Relaxed surfaces of Hf2Pt2In (P42/mnm)

Miller indices refer to the conventional cell with roughly a = 7.5 Å, c = 6.7 Å. A slab's termination, or an adsorbate's site, needn't be the most stable one. Unless it was free, the lattice is the bulk crystal's, which may come from another functional.

A (101) slab with O added as an adsorbate (16 Hf, 8 In, 1 O and 16 Pt atoms), relaxed in RPBE with the first 24 atoms held:
41
Lattice="7.6076 0 0 0 10.2422 0 0 0 24.2886" pbc="T T F"
Pt 4.887 1.322 6.555
Pt 6.524 6.443 6.555
Hf 6.296 3.665 6.892
Hf 5.116 8.786 6.892
In 0.033 0.638 6.981
In 3.771 5.759 6.981
Pt 1.096 4.914 7.516
Pt 2.708 10.035 7.516
Hf 2.531 2.621 7.686
Hf 1.273 7.742 7.686
Pt 4.799 3.78 9.054
Pt 6.613 8.901 9.054
Hf 4.877 0.878 9.189
Hf 6.535 5.999 9.189
In 7.576 2.917 9.664
In 3.836 8.038 9.664
Hf 2.39 5.09 9.965
Hf 1.414 10.211 9.965
Pt 2.813 2.334 10.452
Pt 0.991 7.455 10.452
Pt 6.617 0.669 11.337
Pt 4.794 5.79 11.337
Hf 5.218 3.034 11.823
Hf 6.193 8.155 11.823
In 3.785 0.05 12.078
In 7.593 5.181 12.228
Hf 1.091 2.117 12.612
Pt 2.814 4.301 12.663
Hf 2.702 7.17 12.664
Pt 0.989 9.441 12.686
Hf 6.361 0.334 14.076
Pt 4.882 8.224 14.247
Pt 6.518 3.211 14.274
Hf 4.756 5.286 14.447
In 3.9 2.133 14.727
In 7.52 7.399 14.807
Hf 2.505 9.662 14.815
Hf 1.6 4.446 15.011
Pt 1.069 1.715 15.239
Pt 2.594 7.118 15.401
O 3.416 4.726 15.846

A (101) slab (16 Hf, 8 In and 16 Pt atoms), relaxed in RPBE with the first 24 atoms held:
40
Lattice="7.6076 0 0 0 10.2422 0 0 0 24.2886" pbc="T T F"
Pt 4.887 1.322 6.555
Pt 6.524 6.443 6.555
Hf 6.296 3.665 6.892
Hf 5.116 8.786 6.892
In 0.033 0.638 6.981
In 3.771 5.759 6.981
Pt 1.096 4.914 7.516
Pt 2.708 10.035 7.516
Hf 2.531 2.621 7.686
Hf 1.273 7.742 7.686
Pt 4.799 3.78 9.054
Pt 6.613 8.901 9.054
Hf 4.877 0.878 9.189
Hf 6.535 5.999 9.189
In 7.576 2.917 9.664
In 3.836 8.038 9.664
Hf 2.39 5.09 9.965
Hf 1.414 10.211 9.965
Pt 2.813 2.334 10.452
Pt 0.991 7.455 10.452
Pt 6.617 0.669 11.337
Pt 4.794 5.79 11.337
Hf 5.218 3.034 11.823
Hf 6.193 8.155 11.823
In 3.769 0.089 12.124
In 0.038 5.204 12.123
Hf 1.073 2.121 12.595
Hf 2.732 7.246 12.595
Pt 2.812 4.341 12.739
Pt 0.996 9.466 12.736
Hf 6.326 0.389 14.1
Hf 5.086 5.507 14.098
Pt 6.513 3.206 14.273
Pt 4.902 8.324 14.275
In 3.838 2.364 14.811
In 7.579 7.487 14.802
Hf 1.311 4.445 14.9
Hf 2.499 9.571 14.897
Pt 1.086 1.67 15.228
Pt 2.719 6.793 15.225

A (101) slab with CO added as an adsorbate (1 C, 16 Hf, 8 In, 1 O and 16 Pt atoms), relaxed in RPBE with the first 24 atoms held:
42
Lattice="7.6076 0 0 0 10.2422 0 0 0 24.2886" pbc="T T F"
Pt 4.887 1.322 6.555
Pt 6.524 6.443 6.555
Hf 6.296 3.665 6.892
Hf 5.116 8.786 6.892
In 0.033 0.638 6.981
In 3.771 5.759 6.981
Pt 1.096 4.914 7.516
Pt 2.708 10.035 7.516
Hf 2.531 2.621 7.686
Hf 1.273 7.742 7.686
Pt 4.799 3.78 9.054
Pt 6.613 8.901 9.054
Hf 4.877 0.878 9.189
Hf 6.535 5.999 9.189
In 7.576 2.917 9.664
In 3.836 8.038 9.664
Hf 2.39 5.09 9.965
Hf 1.414 10.211 9.965
Pt 2.813 2.334 10.452
Pt 0.991 7.455 10.452
Pt 6.617 0.669 11.337
Pt 4.794 5.79 11.337
Hf 5.218 3.034 11.823
Hf 6.193 8.155 11.823
In 3.773 0.081 12.127
In 0.028 5.197 12.115
Hf 1.059 2.082 12.601
Hf 2.713 7.261 12.621
Pt 2.799 4.335 12.693
Pt 0.994 9.464 12.771
Hf 5.023 5.462 14.095
Pt 6.524 3.229 14.245
Pt 4.938 8.194 14.238
Hf 6.221 0.439 14.272
In 3.822 2.445 14.801
In 0.012 7.505 14.784
Hf 1.329 4.417 14.887
Hf 2.626 9.626 15.043
Pt 1.071 1.661 15.199
Pt 2.692 6.756 15.22
C 4.827 10.077 15.804
O 3.987 9.824 16.728

A (101) slab with CO added as an adsorbate (1 C, 16 Hf, 8 In, 1 O and 16 Pt atoms), relaxed in RPBE with the first 24 atoms held:
42
Lattice="7.6076 0 0 0 10.2422 0 0 0 24.2886" pbc="T T F"
Pt 4.887 1.322 6.555
Pt 6.524 6.443 6.555
Hf 6.296 3.665 6.892
Hf 5.116 8.786 6.892
In 0.033 0.638 6.981
In 3.771 5.759 6.981
Pt 1.096 4.914 7.516
Pt 2.708 10.035 7.516
Hf 2.531 2.621 7.686
Hf 1.273 7.742 7.686
Pt 4.799 3.78 9.054
Pt 6.613 8.901 9.054
Hf 4.877 0.878 9.189
Hf 6.535 5.999 9.189
In 7.576 2.917 9.664
In 3.836 8.038 9.664
Hf 2.39 5.09 9.965
Hf 1.414 10.211 9.965
Pt 2.813 2.334 10.452
Pt 0.991 7.455 10.452
Pt 6.617 0.669 11.337
Pt 4.794 5.79 11.337
Hf 5.218 3.034 11.823
Hf 6.193 8.155 11.823
In 0.03 5.186 12.059
In 3.824 0.073 12.236
Hf 1.098 2.054 12.649
Hf 2.755 7.265 12.574
Pt 2.794 4.354 12.738
Pt 1.01 9.419 12.652
Hf 5.128 5.501 14.074
Pt 6.482 3.084 14.237
Pt 4.87 8.335 14.275
Hf 6.647 0.172 14.457
In 7.544 7.368 14.741
In 3.855 2.379 14.83
Hf 1.153 4.513 14.837
Hf 2.319 9.471 15.081
Pt 2.746 6.701 15.157
Pt 1.221 1.891 15.352
C 0.344 10.142 16.119
O 1.254 9.752 16.951

A (101) slab with CO added as an adsorbate (1 C, 16 Hf, 8 In, 1 O and 16 Pt atoms), relaxed in RPBE with the first 24 atoms held:
42
Lattice="7.6076 0 0 0 10.2422 0 0 0 24.2886" pbc="T T F"
Pt 4.887 1.322 6.555
Pt 6.524 6.443 6.555
Hf 6.296 3.665 6.892
Hf 5.116 8.786 6.892
In 0.033 0.638 6.981
In 3.771 5.759 6.981
Pt 1.096 4.914 7.516
Pt 2.708 10.035 7.516
Hf 2.531 2.621 7.686
Hf 1.273 7.742 7.686
Pt 4.799 3.78 9.054
Pt 6.613 8.901 9.054
Hf 4.877 0.878 9.189
Hf 6.535 5.999 9.189
In 7.576 2.917 9.664
In 3.836 8.038 9.664
Hf 2.39 5.09 9.965
Hf 1.414 10.211 9.965
Pt 2.813 2.334 10.452
Pt 0.991 7.455 10.452
Pt 6.617 0.669 11.337
Pt 4.794 5.79 11.337
Hf 5.218 3.034 11.823
Hf 6.193 8.155 11.823
In 3.767 0.09 12.107
In 0.034 5.206 12.146
Hf 1.072 2.113 12.596
Hf 2.726 7.249 12.602
Pt 2.808 4.344 12.737
Pt 0.992 9.468 12.742
Hf 6.278 0.391 14.092
Hf 5.043 5.484 14.101
Pt 6.491 3.219 14.269
Pt 4.88 8.294 14.264
In 3.809 2.344 14.779
In 7.57 7.506 14.771
Hf 2.539 9.628 14.879
Hf 1.325 4.433 14.961
Pt 1.032 1.656 15.218
Pt 2.687 6.875 15.316
C 2.453 5.188 16.797
O 2.864 5.352 17.889
